Relaxed crystal structures

GdFe2 (Fd-3m), relaxed in PBEsol:
{"group": "Fd-3m", "origin": 2, "cell": {"a": 7.117}, "sites": [["Gd", "8a", 0.125, 0.125, 0.125], ["Fe", "16d", 0.5, 0.5, 0.5]]}

MnSc2O4 (Fd-3m), relaxed in r2SCAN:
{"group": "Fd-3m", "origin": 2, "cell": {"a": 8.824}, "sites": [["Mn", "8a", 0.125, 0.125, 0.125], ["Sc", "16d", 0.5, 0.5, 0.5], ["O", "32e", 0.2609, 0.2609, 0.2609]]}

Y5Mg24 (I-43m), relaxed in PBEsol:
{"group": "I-43m", "cell": {"a": 11.183}, "sites": [["Y", "2a", 0, 0, 0], ["Y", "8c", 0.1873, 0.1873, 0.1873], ["Mg", "24g", 0.0899, 0.0899, 0.719], ["Mg", "24g", 0.1437, 0.1437, 0.4675]]}

Fe5Co3 (Im-3m), relaxed in PBEsol:
{"group": "Im-3m", "cell": {"a": 5.606}, "sites": [["Fe", "2a", 0, 0, 0], ["Fe", "8c", 0.25, 0.25, 0.25], ["Co", "6b", 0, 0.5, 0.5]]}

Fe5Co3 (Pn-3m), relaxed in r2SCAN:
{"group": "Pn-3m", "origin": 2, "cell": {"a": 5.675}, "sites": [["Co", "2a", 0.25, 0.25, 0.25], ["Co", "4b", 0, 0, 0], ["Fe", "4c", 0.5, 0.5, 0.5], ["Fe", "6d", 0.25, 0.75, 0.75]]}
